Relaxed structures from a DFT study of interstitial F at the metastable form of the coincidence interface of Al-terminated θ-CuAl2(001) with N-terminated WC-type TaN(0001)

They can include metastable forms and reference structures, such as a clean host or a free molecule. Learned potentials proposed many of the starting structures, and made any amorphous part.

A periodic cell (Al70Cu35FN60Ta45), relaxed in r2SCAN with the first 48 atoms held:
211
Lattice="6.0007 6.0007 0 -12.0015 6.0007 0 1.5466 -1.2578 23.6513" pbc="T T T"
Al -7.892 7.924 0.047
Al -6.105 5.568 0.12
Cu -2.652 1.959 0.206
Cu -4.352 3.866 0.343
Cu -5.018 10.538 0.312
Cu 1.978 3.51 0.372
Ta -8.828 6.54 19.531
Ta 0.406 1.334 19.592
Ta -2.414 2.139 19.618
Ta -5.202 2.934 19.637
Ta 2.379 3.336 19.554
Ta -8.042 3.743 19.617
Ta -0.398 4.147 19.63
Ta 4.409 5.306 19.619
Ta -6.038 5.78 19.596
Ta 1.585 6.112 19.632
Ta -4.007 7.711 19.58
Ta -6.847 8.548 19.637
Ta -4.772 10.523 19.595
Ta -3.206 4.921 19.688
Ta -1.187 6.921 19.667
N 3.502 2.132 20.94
N -4.922 4.561 20.943
N -5.625 7.399 20.919
N 1.612 0.13 20.959
N -1.195 0.928 21.035
N -3.982 1.686 20.997
N 0.813 2.938 20.982
N -1.954 3.702 20.976
N 5.672 4.163 21.024
N 2.797 4.888 21.023
N -7.68 5.395 20.961
N 0.007 5.747 20.972
N -2.795 6.582 20.977
N -3.623 9.255 21.001
N -0.79 8.56 21.191
Al 0.096 -0.261 22.008
Al -0.747 2.615 22.022
Al -6.528 4.344 21.976
Al 3.145 6.457 22.017
Al -2.45 8.074 22.05
Al -5.279 8.895 21.996
Al 3.174 0.556 22.096
Al 2.391 3.307 22.133
Cu -4.434 6.116 22.146
Al 0.831 8.003 22.429
Cu -2.296 4.646 22.769
Al 0.194 5.395 22.819
Cu -0.265 2.602 0.239
Cu 0.571 7.707 0.599
Cu 4.327 4.395 0.672
Cu -1.981 4.695 0.653
Cu -8.52 5.149 0.691
Cu -5.393 7.982 0.729
Al -10.351 6.823 0.994
Al 2.288 5.934 1.372
Al -1.066 0.695 1.727
Al -3.929 6.047 1.703
Al -3.286 8.933 1.653
Al -1.314 6.959 2.033
Al 0.129 4.309 2.1
Al -5.968 3.799 2.222
Al -3.108 2.737 2.32
Al -7.178 6.727 2.287
Al -8.885 8.745 2.389
Al -5.998 9.866 2.398
Cu 0.794 1.959 2.958
Cu -8.122 4.615 3.109
Cu -2.152 4.865 3.102
Cu 0.831 7.592 3.134
Cu 3.892 4.878 3.155
Cu -5.106 7.703 3.182
Al -9.254 6.709 4.196
Al -1.192 2.758 4.316
Al 5.912 5.787 4.325
Al -4.262 3.806 4.442
Al -3.112 6.827 4.386
Al 2.879 6.79 4.401
Al -4.173 9.801 4.38
Al 1.745 3.893 4.483
Al -6.106 5.667 4.484
Al -0.141 5.725 4.532
Al -7.265 8.646 4.519
Al -1.198 8.676 4.458
Cu 0.818 1.763 5.482
Cu -8.219 4.794 5.513
Cu -2.19 4.786 5.498
Cu 3.837 4.761 5.607
Cu -5.157 7.801 5.564
Cu 0.825 7.717 5.654
Al -1.182 0.796 6.599
Al 2.837 2.628 6.65
Al -3.131 2.795 6.602
Al -6.23 3.812 6.744
Al -4.227 5.733 6.663
Al -10.23 5.84 6.686
Al -0.185 3.661 6.765
Al -7.196 6.825 6.762
Al -1.258 6.785 6.803
Al -3.167 8.785 6.752
Al -6.242 9.822 6.786
Al 1.886 5.574 6.87
Cu -2.124 4.743 7.975
Cu -8.276 4.801 7.956
Cu -5.151 7.858 8.007
Al 0.961 7.747 8.199
Cu -1.672 2.283 8.407
Cu -4.418 4.078 8.563
Al 4.258 5.394 8.945
Al 0.501 1.389 8.981
Al -8.834 6.885 9.019
Al -4.958 10.598 8.951
Al 2.329 3.458 9.093
Al -6.167 5.762 9.09
Al -3.392 6.483 9.097
Cu -6.745 3.221 9.207
Cu -7.069 8.852 9.179
Cu -0.156 4.035 9.305
Cu -0.931 6.606 9.32
Cu -3.237 8.951 9.289
Cu 1.725 5.832 9.354
F -2.454 2.153 10.39
Al -9.208 4.904 11.186
Al 5.948 5.791 11.218
Al -7.212 6.958 11.23
Al -2.251 8.006 11.219
Al -5.186 8.945 11.177
Al 1.972 1.731 11.287
Al -0.883 2.612 11.28
Al 4.001 3.748 11.271
Al -6.339 4.136 11.348
Al 1.185 4.534 11.339
Al -1.558 5.258 11.272
Al 3.114 6.596 11.289
Al 0.481 7.284 11.253
Al -4.418 6.059 11.374
N -1.214 0.946 12.33
N 5.608 4.147 12.315
N -7.629 5.323 12.307
N -10.41 6.121 12.323
N -5.596 7.361 12.292
N -8.402 8.128 12.334
N -3.601 9.329 12.346
N 0.809 2.918 12.371
N -1.933 3.765 12.432
N -4.858 4.577 12.425
N 2.816 4.909 12.373
N 0.012 5.719 12.41
N -2.78 6.518 12.366
N 1.963 7.659 12.437
N -0.778 8.506 12.362
Ta 0.387 1.332 13.812
Ta -2.423 2.15 13.787
Ta -5.186 2.927 13.796
Ta 2.405 3.324 13.828
Ta -8.011 3.726 13.804
Ta -3.202 4.914 13.798
Ta 4.398 5.34 13.813
Ta -6.018 5.742 13.817
Ta -8.81 6.526 13.796
Ta -1.198 6.926 13.842
Ta -3.999 7.739 13.803
Ta -6.799 8.539 13.796
Ta -4.805 10.534 13.794
Ta -0.396 4.13 13.852
Ta 1.599 6.121 13.853
N 1.59 0.129 15.234
N -1.214 0.938 15.248
N 3.6 2.131 15.236
N 5.596 4.135 15.238
N -4.811 4.537 15.248
N -7.615 5.328 15.241
N -5.606 7.343 15.241
N -3.607 9.334 15.239
N -4.01 1.737 15.26
N 0.795 2.926 15.259
N -2.012 3.737 15.261
N 2.804 4.931 15.261
N -0.012 5.74 15.287
N -2.809 6.529 15.259
N -0.803 8.536 15.258
Ta 0.39 1.329 16.699
Ta -2.408 2.133 16.715
Ta -5.207 2.934 16.722
Ta 2.396 3.332 16.699
Ta -8.001 3.725 16.706
Ta -0.409 4.133 16.728
Ta -3.208 4.931 16.729
Ta 4.399 5.333 16.709
Ta -6.005 5.732 16.704
Ta 1.596 6.135 16.729
Ta -8.807 6.527 16.681
Ta -1.205 6.932 16.735
Ta -4.003 7.725 16.703
Ta -6.803 8.534 16.7
Ta -4.805 10.528 16.696
N 1.581 0.133 18.11
N -1.21 0.931 18.134
N 3.59 2.139 18.107
N 0.787 2.929 18.123
N 5.595 4.133 18.136
N 2.802 4.938 18.136
N -7.614 5.333 18.12
N -5.624 7.347 18.12
N -3.605 9.33 18.125
N -4.012 1.74 18.156
N -2.018 3.737 18.163
N -4.812 4.537 18.161
N -0.011 5.741 18.161
N -2.801 6.518 18.162
N -0.807 8.539 18.159

A periodic cell (Al70Cu35FN60Ta45), relaxed in r2SCAN with the first 48 atoms held:
211
Lattice="6.0007 6.0007 0 -12.0015 6.0007 0 1.5466 -1.2578 23.6513" pbc="T T T"
Al -7.892 7.924 0.047
Al -6.105 5.568 0.12
Cu -2.652 1.959 0.206
Cu -4.352 3.866 0.343
Cu -5.018 10.538 0.312
Cu 1.978 3.51 0.372
Ta -8.828 6.54 19.531
Ta 0.406 1.334 19.592
Ta -2.414 2.139 19.618
Ta -5.202 2.934 19.637
Ta 2.379 3.336 19.554
Ta -8.042 3.743 19.617
Ta -0.398 4.147 19.63
Ta 4.409 5.306 19.619
Ta -6.038 5.78 19.596
Ta 1.585 6.112 19.632
Ta -4.007 7.711 19.58
Ta -6.847 8.548 19.637
Ta -4.772 10.523 19.595
Ta -3.206 4.921 19.688
Ta -1.187 6.921 19.667
N 3.502 2.132 20.94
N -4.922 4.561 20.943
N -5.625 7.399 20.919
N 1.612 0.13 20.959
N -1.195 0.928 21.035
N -3.982 1.686 20.997
N 0.813 2.938 20.982
N -1.954 3.702 20.976
N 5.672 4.163 21.024
N 2.797 4.888 21.023
N -7.68 5.395 20.961
N 0.007 5.747 20.972
N -2.795 6.582 20.977
N -3.623 9.255 21.001
N -0.79 8.56 21.191
Al 0.096 -0.261 22.008
Al -0.747 2.615 22.022
Al -6.528 4.344 21.976
Al 3.145 6.457 22.017
Al -2.45 8.074 22.05
Al -5.279 8.895 21.996
Al 3.174 0.556 22.096
Al 2.391 3.307 22.133
Cu -4.434 6.116 22.146
Al 0.831 8.003 22.429
Cu -2.296 4.646 22.769
Al 0.194 5.395 22.819
Cu -0.268 2.616 0.243
Cu 0.573 7.705 0.607
Cu 4.327 4.401 0.666
Cu -1.981 4.698 0.661
Cu -8.522 5.174 0.69
Cu -5.388 7.991 0.717
Al -10.357 6.835 0.996
Al 2.294 5.936 1.37
Al -3.273 8.948 1.622
Al -1.061 0.694 1.719
Al -3.914 6.051 1.695
Al 0.126 4.337 2.094
Al -1.312 6.971 2.053
Al -5.929 3.819 2.247
Al -3.108 2.749 2.322
Al -7.172 6.745 2.284
Al -8.892 8.758 2.377
Al -5.991 9.887 2.393
Cu 0.781 1.98 2.963
Cu -8.101 4.624 3.101
Cu -2.145 4.867 3.127
Cu -5.081 7.709 3.15
Cu 3.892 4.889 3.16
Cu 0.832 7.61 3.153
Al -9.258 6.727 4.172
Al -1.219 2.777 4.35
Al -4.143 9.808 4.343
Al 1.747 3.946 4.449
Al 5.896 5.8 4.353
Al -3.103 6.824 4.399
Al 2.877 6.802 4.417
Al -4.243 3.801 4.478
Al -6.083 5.673 4.473
Al -7.269 8.646 4.486
Al -1.187 8.69 4.475
Al -0.149 5.752 4.55
Cu 0.762 1.799 5.48
Cu -8.203 4.811 5.502
Cu -2.188 4.793 5.541
Cu -5.137 7.793 5.518
Cu 3.858 4.776 5.638
Cu 0.83 7.749 5.684
Al 2.747 2.636 6.539
Al -6.01 9.925 6.547
Al -10.196 5.909 6.639
Al -1.249 0.886 6.664
Al -3.116 2.829 6.704
Al -4.247 5.726 6.687
Al -7.215 6.834 6.736
Al -0.176 3.703 6.804
Al -6.232 3.835 6.773
Al -1.271 6.798 6.821
Al -3.171 8.778 6.776
Al 1.895 5.667 6.854
Cu -8.322 4.798 7.929
Cu -2.153 4.755 8.025
Cu -5.229 7.895 7.952
Al 0.925 7.813 8.234
Cu -7.563 8.975 8.184
Cu -4.405 4.088 8.722
Cu -2.272 1.996 8.935
Al -5.019 10.71 8.861
Al 0.285 1.468 8.98
Al 4.207 5.412 8.973
Al -8.962 6.857 8.989
Al 2.188 3.506 9.073
Al -6.223 5.747 9.07
Al -3.433 6.575 9.078
Cu -0.861 9.232 9.209
Cu -0.272 3.986 9.324
Cu -0.936 6.606 9.329
Cu 1.725 5.932 9.36
Cu -3.398 9.036 9.36
F -6.715 8.547 10.391
Al -9.196 4.899 11.196
Al 5.941 5.783 11.222
Al -2.239 7.99 11.194
Al 1.969 1.736 11.264
Al -0.886 2.584 11.261
Al 3.964 3.781 11.257
Al -6.333 4.118 11.344
Al 1.176 4.539 11.321
Al -1.568 5.239 11.265
Al 3.13 6.599 11.268
Al -7.207 6.888 11.282
Al 0.484 7.276 11.258
Al -5.105 8.94 11.284
Al -4.415 6.051 11.364
N -1.221 0.939 12.324
N -7.627 5.304 12.327
N -10.407 6.113 12.312
N -5.579 7.34 12.321
N -8.395 8.125 12.319
N -6.389 10.142 12.315
N 0.806 2.913 12.361
N -1.945 3.743 12.406
N -4.859 4.574 12.425
N 2.807 4.917 12.379
N 0.008 5.713 12.404
N -2.779 6.512 12.36
N 1.978 7.666 12.407
N -0.777 8.499 12.356
N -3.583 9.335 12.395
Ta 0.388 1.33 13.808
Ta -2.423 2.145 13.782
Ta -5.183 2.924 13.793
Ta 2.404 3.32 13.82
Ta -8.004 3.719 13.818
Ta -0.396 4.122 13.84
Ta -3.2 4.907 13.793
Ta 4.398 5.335 13.812
Ta -6.01 5.736 13.827
Ta 1.602 6.118 13.843
Ta -8.811 6.526 13.797
Ta -1.194 6.918 13.837
Ta -3.991 7.728 13.819
Ta -6.799 8.535 13.797
Ta -4.804 10.536 13.806
N 1.591 0.129 15.235
N -1.213 0.936 15.244
N 3.6 2.13 15.233
N 5.596 4.132 15.239
N -4.807 4.531 15.248
N -7.613 5.325 15.246
N -5.603 7.339 15.247
N -3.604 9.33 15.248
N -4.007 1.733 15.254
N 0.795 2.923 15.253
N -2.011 3.731 15.255
N 2.802 4.929 15.256
N -0.009 5.734 15.279
N -2.805 6.523 15.259
N -0.8 8.53 15.258
Ta 0.39 1.327 16.697
Ta -2.407 2.13 16.712
Ta -5.205 2.93 16.721
Ta 2.396 3.33 16.696
Ta -7.999 3.722 16.711
Ta -0.409 4.13 16.724
Ta -3.206 4.927 16.728
Ta 4.399 5.331 16.708
Ta -6.004 5.729 16.708
Ta 1.596 6.132 16.726
Ta -8.806 6.526 16.682
Ta -1.202 6.928 16.734
Ta -4 7.722 16.708
Ta -6.803 8.532 16.701
Ta -4.804 10.526 16.699
N 1.581 0.133 18.11
N -1.21 0.93 18.132
N 3.59 2.139 18.106
N 0.787 2.928 18.121
N 5.594 4.132 18.137
N 2.802 4.937 18.134
N -7.614 5.332 18.121
N -5.624 7.346 18.122
N -3.605 9.329 18.127
N -4.011 1.738 18.155
N -2.016 3.735 18.161
N -4.811 4.535 18.16
N -0.01 5.738 18.159
N -2.799 6.515 18.162
N -0.806 8.537 18.159

A periodic cell (Al70Cu35FN60Ta45), relaxed in r2SCAN with the first 48 atoms held:
211
Lattice="6.0007 6.0007 0 -12.0015 6.0007 0 1.5466 -1.2578 23.6513" pbc="T T T"
Al -7.892 7.924 0.047
Al -6.105 5.568 0.12
Cu -2.652 1.959 0.206
Cu -4.352 3.866 0.343
Cu -5.018 10.538 0.312
Cu 1.978 3.51 0.372
Ta -8.828 6.54 19.531
Ta 0.406 1.334 19.592
Ta -2.414 2.139 19.618
Ta -5.202 2.934 19.637
Ta 2.379 3.336 19.554
Ta -8.042 3.743 19.617
Ta -0.398 4.147 19.63
Ta 4.409 5.306 19.619
Ta -6.038 5.78 19.596
Ta 1.585 6.112 19.632
Ta -4.007 7.711 19.58
Ta -6.847 8.548 19.637
Ta -4.772 10.523 19.595
Ta -3.206 4.921 19.688
Ta -1.187 6.921 19.667
N 3.502 2.132 20.94
N -4.922 4.561 20.943
N -5.625 7.399 20.919
N 1.612 0.13 20.959
N -1.195 0.928 21.035
N -3.982 1.686 20.997
N 0.813 2.938 20.982
N -1.954 3.702 20.976
N 5.672 4.163 21.024
N 2.797 4.888 21.023
N -7.68 5.395 20.961
N 0.007 5.747 20.972
N -2.795 6.582 20.977
N -3.623 9.255 21.001
N -0.79 8.56 21.191
Al 0.096 -0.261 22.008
Al -0.747 2.615 22.022
Al -6.528 4.344 21.976
Al 3.145 6.457 22.017
Al -2.45 8.074 22.05
Al -5.279 8.895 21.996
Al 3.174 0.556 22.096
Al 2.391 3.307 22.133
Cu -4.434 6.116 22.146
Al 0.831 8.003 22.429
Cu -2.296 4.646 22.769
Al 0.194 5.395 22.819
Cu -0.269 2.597 0.222
Cu 0.574 7.709 0.602
Cu 4.33 4.402 0.683
Cu -1.973 4.688 0.661
Cu -8.529 5.18 0.701
Cu -5.397 7.994 0.729
Al -10.384 6.835 1.021
Al 2.272 5.92 1.358
Al -3.914 6.065 1.691
Al -3.28 8.949 1.653
Al -1.091 0.732 1.79
Al -1.305 6.957 2.03
Al 0.132 4.257 2.123
Al -5.949 3.833 2.242
Al -3.11 2.754 2.32
Al -7.176 6.739 2.296
Al -8.915 8.738 2.403
Al -5.984 9.902 2.408
Cu 0.794 1.921 3.061
Cu -8.113 4.626 3.121
Cu -2.147 4.867 3.114
Cu 0.824 7.627 3.137
Cu 3.887 4.873 3.159
Cu -5.096 7.716 3.175
Al -9.261 6.732 4.25
Al -1.211 2.744 4.356
Al 5.898 5.791 4.393
Al -3.108 6.837 4.389
Al 2.857 6.782 4.383
Al -4.16 9.81 4.38
Al -4.252 3.804 4.473
Al 1.731 3.876 4.513
Al -6.087 5.679 4.492
Al -0.137 5.761 4.51
Al -7.249 8.646 4.505
Al -1.189 8.686 4.474
Cu -8.197 4.808 5.521
Cu -2.194 4.804 5.508
Cu 0.771 1.769 5.647
Cu 3.837 4.753 5.599
Cu -5.143 7.806 5.559
Cu 0.841 7.745 5.669
Al -1.374 0.824 6.634
Al 2.905 2.651 6.67
Al -3.111 2.841 6.685
Al -0.181 3.878 6.692
Al -4.22 5.736 6.692
Al -10.214 5.754 6.685
Al -3.142 8.788 6.738
Al -6.192 3.83 6.767
Al -7.165 6.83 6.785
Al -1.233 6.803 6.813
Al -6.255 9.799 6.792
Al 1.919 5.653 6.853
Cu -8.245 4.796 7.964
Cu -2.129 4.756 7.986
Cu -5.103 7.857 7.997
Al 0.532 1.751 8.221
Al 0.989 7.786 8.234
Cu -4.358 4.073 8.695
Cu -2.222 2 8.91
Al 4.325 5.377 8.984
Al -8.861 6.878 9.007
Al -4.971 10.534 8.957
Al 2.353 3.505 9.124
Al -6.152 5.78 9.095
Al -3.369 6.494 9.115
Cu -6.728 3.228 9.214
Cu -7.044 8.75 9.172
Cu -0.218 4.011 9.267
Cu 1.803 5.897 9.35
Cu -0.905 6.611 9.318
Cu -3.197 8.937 9.277
F 0.388 1.292 10.388
Al -0.949 2.619 11.235
Al -9.214 4.906 11.177
Al -7.205 6.954 11.234
Al 0.498 7.289 11.246
Al -2.257 8.013 11.232
Al -5.179 8.915 11.18
Al 2.023 1.756 11.309
Al 4.005 3.732 11.265
Al -6.336 4.138 11.348
Al 1.184 4.53 11.312
Al -1.564 5.259 11.262
Al 5.938 5.692 11.281
Al 3.152 6.599 11.257
Al -4.414 6.049 11.374
N -1.218 0.937 12.326
N -7.632 5.322 12.302
N -10.409 6.116 12.314
N -5.592 7.35 12.303
N -3.6 9.324 12.341
N -6.396 10.113 12.345
N 0.803 2.917 12.358
N -1.952 3.76 12.408
N -4.858 4.575 12.429
N 2.82 4.906 12.367
N 0.013 5.716 12.395
N -2.778 6.514 12.366
N 1.984 7.666 12.402
N -8.386 8.123 12.353
N -0.774 8.505 12.359
Ta 0.385 1.331 13.8
Ta -2.423 2.146 13.78
Ta -5.184 2.926 13.791
Ta 2.402 3.324 13.825
Ta -8.008 3.722 13.804
Ta -0.395 4.125 13.836
Ta -3.202 4.912 13.796
Ta 4.392 5.335 13.818
Ta -6.017 5.738 13.82
Ta 1.603 6.12 13.837
Ta -8.81 6.519 13.799
Ta -1.193 6.921 13.836
Ta -3.996 7.734 13.806
Ta -6.797 8.531 13.808
Ta -4.802 10.528 13.8
N 1.589 0.127 15.233
N -1.214 0.937 15.243
N 3.598 2.128 15.238
N 5.596 4.131 15.242
N -4.809 4.533 15.247
N -7.614 5.324 15.241
N -5.603 7.338 15.246
N -3.605 9.33 15.24
N -4.007 1.734 15.251
N 0.793 2.924 15.251
N -2.012 3.733 15.253
N 2.801 4.931 15.258
N -0.009 5.736 15.276
N -2.806 6.526 15.257
N -0.801 8.532 15.254
Ta 0.389 1.328 16.695
Ta -2.408 2.132 16.711
Ta -5.206 2.931 16.719
Ta 2.395 3.33 16.697
Ta -8 3.722 16.707
Ta -0.409 4.131 16.722
Ta -3.206 4.928 16.727
Ta 4.399 5.332 16.709
Ta -6.004 5.729 16.705
Ta 1.596 6.134 16.724
Ta -8.807 6.526 16.682
Ta -1.203 6.93 16.732
Ta -4.001 7.723 16.704
Ta -6.803 8.531 16.703
Ta -4.805 10.526 16.697
N 1.58 0.132 18.109
N -1.21 0.93 18.132
N 3.589 2.138 18.107
N 0.786 2.928 18.121
N 5.594 4.133 18.137
N 2.801 4.937 18.134
N -7.614 5.332 18.12
N -5.623 7.346 18.121
N -3.605 9.329 18.125
N -4.012 1.739 18.154
N -2.016 3.736 18.16
N -4.811 4.535 18.16
N -0.01 5.739 18.158
N -2.799 6.516 18.161
N -0.806 8.538 18.157

A periodic cell (Al70Cu35FN60Ta45), relaxed in r2SCAN with the first 48 atoms held:
211
Lattice="6.0007 6.0007 0 -12.0015 6.0007 0 1.5466 -1.2578 23.6513" pbc="T T T"
Al -7.892 7.924 0.047
Al -6.105 5.568 0.12
Cu -2.652 1.959 0.206
Cu -4.352 3.866 0.343
Cu -5.018 10.538 0.312
Cu 1.978 3.51 0.372
Ta -8.828 6.54 19.531
Ta 0.406 1.334 19.592
Ta -2.414 2.139 19.618
Ta -5.202 2.934 19.637
Ta 2.379 3.336 19.554
Ta -8.042 3.743 19.617
Ta -0.398 4.147 19.63
Ta 4.409 5.306 19.619
Ta -6.038 5.78 19.596
Ta 1.585 6.112 19.632
Ta -4.007 7.711 19.58
Ta -6.847 8.548 19.637
Ta -4.772 10.523 19.595
Ta -3.206 4.921 19.688
Ta -1.187 6.921 19.667
N 3.502 2.132 20.94
N -4.922 4.561 20.943
N -5.625 7.399 20.919
N 1.612 0.13 20.959
N -1.195 0.928 21.035
N -3.982 1.686 20.997
N 0.813 2.938 20.982
N -1.954 3.702 20.976
N 5.672 4.163 21.024
N 2.797 4.888 21.023
N -7.68 5.395 20.961
N 0.007 5.747 20.972
N -2.795 6.582 20.977
N -3.623 9.255 21.001
N -0.79 8.56 21.191
Al 0.096 -0.261 22.008
Al -0.747 2.615 22.022
Al -6.528 4.344 21.976
Al 3.145 6.457 22.017
Al -2.45 8.074 22.05
Al -5.279 8.895 21.996
Al 3.174 0.556 22.096
Al 2.391 3.307 22.133
Cu -4.434 6.116 22.146
Al 0.831 8.003 22.429
Cu -2.296 4.646 22.769
Al 0.194 5.395 22.819
Cu -0.271 2.612 0.227
Cu 0.593 7.704 0.603
Cu 4.343 4.396 0.683
Cu -1.967 4.696 0.653
Cu -8.52 5.171 0.703
Cu -5.381 7.995 0.726
Al -10.356 6.835 1.004
Al 2.306 5.937 1.38
Al -3.258 8.944 1.649
Al -1.051 0.713 1.743
Al -3.903 6.058 1.699
Al -1.28 6.977 2.042
Al 0.159 4.306 2.1
Al -3.06 2.761 2.321
Al -5.913 3.831 2.251
Al -7.151 6.752 2.297
Al -8.871 8.758 2.394
Al -5.959 9.906 2.413
Cu 0.821 1.961 2.998
Cu -8.085 4.632 3.117
Cu -2.101 4.879 3.104
Cu 0.873 7.629 3.142
Cu 3.92 4.892 3.161
Cu -5.069 7.732 3.176
Al -9.228 6.738 4.221
Al -1.153 2.778 4.351
Al 5.936 5.814 4.37
Al -3.072 6.843 4.372
Al 2.928 6.818 4.407
Al -4.133 9.824 4.394
Al -4.197 3.82 4.465
Al 1.786 3.912 4.5
Al -6.043 5.693 4.487
Al -0.084 5.76 4.526
Al -7.224 8.667 4.517
Al -1.153 8.694 4.463
Cu 0.85 1.793 5.536
Cu -8.17 4.825 5.51
Cu -2.123 4.812 5.493
Cu 3.894 4.802 5.603
Cu -5.097 7.825 5.567
Cu 0.898 7.761 5.664
Al -1.171 0.852 6.692
Al 2.903 2.689 6.671
Al -3.01 2.819 6.664
Al -6.172 3.847 6.739
Al -4.173 5.757 6.656
Al -10.189 5.871 6.705
Al -0.106 3.701 6.808
Al 1.962 5.642 6.849
Al -7.137 6.884 6.77
Al -1.184 6.859 6.777
Al -3.096 8.835 6.787
Al -6.199 9.864 6.759
Cu -2.067 4.824 7.913
Cu -8.182 4.882 7.925
Cu -5.118 7.968 8.008
Al 1.033 7.795 8.217
Cu -4.372 4.087 8.5
Cu -2.235 1.923 8.904
Al -3.146 6.846 8.881
Al -5.035 10.687 8.949
Al 0.326 1.455 8.988
Al 4.249 5.358 8.973
Al -8.892 6.893 9.024
Al 2.227 3.477 9.086
Al -6.112 5.836 9.062
Cu -6.735 3.229 9.183
Cu -7.081 8.809 9.165
Cu -0.288 3.942 9.319
Cu -0.794 6.544 9.322
Cu 1.794 5.895 9.351
Cu -3.24 9.203 9.361
F -3.291 4.786 10.46
Al -9.218 4.923 11.221
Al -1.638 5.187 11.243
Al 5.936 5.785 11.239
Al -7.219 6.973 11.235
Al -2.257 8.009 11.202
Al -5.188 8.932 11.181
Al 1.952 1.74 11.272
Al -0.882 2.578 11.277
Al 3.98 3.748 11.257
Al -6.358 4.127 11.344
Al 1.15 4.542 11.316
Al -4.403 6.012 11.327
Al 3.132 6.596 11.272
Al 0.468 7.281 11.276
N 1.582 0.121 12.321
N -1.225 0.939 12.33
N 3.59 2.129 12.332
N -7.63 5.328 12.293
N -2.798 6.513 12.338
N -5.597 7.351 12.286
N -6.401 10.137 12.311
N 0.798 2.914 12.369
N 2.804 4.91 12.362
N -0.008 5.708 12.403
N 1.972 7.668 12.402
N -0.792 8.499 12.359
N -3.612 9.327 12.358
N -1.932 3.727 12.453
N -4.896 4.584 12.454
Ta 0.383 1.328 13.815
Ta -2.429 2.144 13.791
Ta -5.197 2.927 13.794
Ta 2.397 3.323 13.821
Ta -3.214 4.907 13.796
Ta 4.388 5.334 13.812
Ta -6.028 5.743 13.818
Ta 1.593 6.119 13.839
Ta -8.817 6.527 13.795
Ta -1.209 6.916 13.829
Ta -4.006 7.733 13.797
Ta -6.806 8.538 13.795
Ta -2.018 9.722 13.805
Ta -4.813 10.529 13.796
Ta -0.4 4.122 13.851
N 1.585 0.126 15.235
N -1.219 0.934 15.249
N 3.593 2.13 15.234
N 5.591 4.132 15.239
N -4.819 4.533 15.249
N -7.622 5.326 15.241
N -5.611 7.342 15.241
N -3.613 9.33 15.238
N -4.016 1.733 15.256
N 0.791 2.923 15.259
N -2.017 3.731 15.261
N 2.796 4.93 15.257
N -0.017 5.738 15.28
N -2.815 6.526 15.254
N -0.811 8.53 15.253
Ta 0.386 1.327 16.699
Ta -2.413 2.131 16.715
Ta -5.212 2.931 16.72
Ta 2.392 3.33 16.697
Ta -8.005 3.723 16.706
Ta -0.413 4.131 16.727
Ta -3.212 4.928 16.727
Ta 4.394 5.331 16.709
Ta -6.009 5.73 16.704
Ta 1.591 6.133 16.725
Ta -8.81 6.526 16.681
Ta -1.209 6.93 16.73
Ta -4.006 7.723 16.701
Ta -6.807 8.532 16.7
Ta -4.809 10.526 16.696
N 1.579 0.132 18.11
N -1.212 0.929 18.134
N 3.588 2.138 18.107
N 0.785 2.928 18.123
N 5.592 4.132 18.137
N 2.799 4.937 18.134
N -7.617 5.332 18.12
N -5.626 7.347 18.12
N -3.607 9.328 18.125
N -4.015 1.738 18.156
N -2.02 3.736 18.162
N -4.814 4.536 18.16
N -0.013 5.74 18.16
N -2.803 6.516 18.16
N -0.81 8.537 18.157
